Relaxed structures from a DFT study of the aqueous cleavage of the Zn-O bond of Zn(OH)(H2O)2-OZn(OH)(H2O)2 (a cluster model of an oxide of In, Ga, Zn or Sn, such as IGZO or ITO) by NH2OH (by its O); 3 further explicit waters

They can include metastable forms and fragments. Learned potentials proposed many of the starting structures.

The reactants' complex (19 H, 1 N, 11 O and 2 Zn atoms, singlet), relaxed in B3LYP-D4 in a continuum of water:
33
pbc="F F F"
O -0.023 1.834 -0.806
Zn -1.365 0.544 -1.411
O -3.267 0.815 -1.246
O -0.818 0.053 -3.374
O -0.841 -1.151 -0.486
Zn -0.235 -0.92 1.362
O -1.989 -1.205 2.376
O 0.169 1.062 1.666
O 1.345 -1.801 2.029
O 3.227 -0.15 1.356
N 2.858 1.019 2.099
O 2.345 0.616 -1.23
O 1.328 -1.372 -2.712
O -3.98 -0.11 1.082
H -0.193 2.754 -1.053
H -3.502 1.75 -1.324
H -3.719 0.256 0.169
H -0.011 -0.532 -3.277
H -1.485 -0.482 -3.833
H -1.997 -0.834 3.272
H 1.143 1.133 1.92
H 0.098 1.496 0.753
H 3.332 0.958 3.007
H 1.46 -2.676 1.633
H 2.517 -0.842 1.6
H 2.652 0.308 -0.349
H 3.304 1.797 1.604
H 1.505 1.127 -1.062
H 1.795 -0.674 -2.171
H 1.968 -1.667 -3.377
H -0.152 -1.576 -1.02
H -4.694 -0.743 0.915
H -2.772 -0.787 1.888

The products' complex (19 H, 1 N, 11 O and 2 Zn atoms, singlet), relaxed in B3LYP-D4 in a continuum of water:
33
pbc="F F F"
O 0.225 -2.584 3.992
Zn 0.278 -1.257 2.621
O 1.085 0.509 3.371
O 1.798 -1.721 1.321
O -1.212 -0.667 1.513
Zn 0.384 0.268 -1.53
O 2.029 0.079 -0.471
O 0.405 0.254 -3.457
O -0.823 -1.315 -0.91
O -0.732 1.763 -0.808
N -0.809 1.875 0.586
O 1.956 1.951 1.336
O -3.191 -0.838 -2.406
O -2 0.765 -4.361
H -0.658 -2.635 4.384
H 1.782 0.366 4.029
H 1.486 1.089 2.658
H 1.674 -2.58 0.889
H 1.915 -1.031 0.564
H 2.819 -0.02 -1.02
H -2.076 -0.912 1.875
H -1.059 0.945 1.033
H -2.403 -1.06 -1.869
H -0.411 -2.191 -0.976
H 1.083 0.852 -3.804
H 0.102 2.182 0.977
H -1.524 2.57 0.835
H 2.114 1.276 0.599
H 2.732 2.528 1.373
H -2.831 -0.271 -3.126
H -1.023 -1.149 0.09
H -2.066 0.37 -5.243
H -1.049 0.592 -4.063

An intermediate (19 H, 1 N, 11 O and 2 Zn atoms, singlet), relaxed in B3LYP-D4 in a continuum of water:
33
pbc="F F F"
O 1.773 1.895 -1.962
Zn 1.741 0.111 -0.931
O 0.357 -0.948 -1.972
O 3.3 -0.916 -0.502
O 0.8 0.671 0.733
Zn -0.712 -0.528 1.321
O -0.059 2.989 -0.376
O -0.582 -2.084 0.121
O -2.436 0.362 1.314
O 1.301 -1.558 3.353
N -0.043 -1.106 3.24
O 1.897 -2.694 1.021
O -2.557 1.859 -0.801
O -1.499 0.703 -3.008
H 1.05 2.444 -1.537
H -0.113 -1.484 -1.239
H -0.338 -0.36 -2.375
H 3.695 -1.319 -1.288
H 0.21 2.225 0.198
H 1.548 1.817 -2.903
H -1.364 -2.652 0.113
H 1.434 0.783 1.455
H -0.105 -0.299 3.869
H -2.535 0.929 2.093
H 1.543 -1.963 2.466
H -0.642 -1.829 3.657
H 0.99 -2.617 0.622
H 2.469 -2.096 0.464
H -3.429 2.276 -0.852
H -0.987 2.762 -0.612
H -2.559 1.277 0.039
H -1.952 1.11 -2.224
H -2.197 0.24 -3.495

An intermediate (19 H, 1 N, 11 O and 2 Zn atoms, singlet), relaxed in B3LYP-D4 in a continuum of water:
33
pbc="F F F"
O -0.521 2.715 -2.274
Zn -0.367 1.506 -0.757
O 1.648 1.832 -0.33
O -1.32 1.723 0.938
O -0.637 -0.419 -1.142
Zn -0.575 -1.783 0.273
O -2.523 -1.978 0.932
O -3.59 0.419 0.972
O 0.28 -3.408 -0.311
O 0.3 -1.067 1.933
N -0.368 -0.078 2.659
O 2.037 2.723 -2.909
O 2.654 -0.377 0.75
O 2.606 -2.432 -1.098
H -1.139 2.376 -2.937
H 2.065 2.098 -1.183
H 2.107 1.008 0.006
H -0.737 0.71 2.019
H -1.338 2.636 1.259
H -3.061 -2.584 0.398
H -2.758 0.991 0.931
H -2.999 -1.088 0.921
H 0.381 -4.033 0.42
H 1.751 -2.876 -0.799
H 1.038 2.784 -2.787
H -1.161 -0.482 3.178
H 0.274 0.328 3.353
H -4.083 0.621 0.163
H 2.343 3.637 -3.004
H 1.835 -0.594 1.265
H 2.713 -1.104 0.082
H -0.152 -0.704 -1.929
H 3.296 -3.103 -0.99

A reactant or product on its own (7 H, 1 N, 4 O and 1 Zn atoms, singlet), relaxed in B3LYP-D4 in a continuum of water:
13
pbc="F F F"
N -1.685 -0.88 -0.69
O -0.34 -0.922 -1.064
Zn 0.633 0.532 -0.014
O 2.074 1.472 -0.83
O 1.682 -0.668 1.399
O -0.964 1.091 0.958
H -1.98 -1.77 -0.261
H -2.292 -0.707 -1.504
H 1.741 2.152 -1.432
H 1.484 -1.616 1.323
H 2.649 -0.602 1.334
H -1.204 2.008 0.767
H -1.798 -0.092 0.013
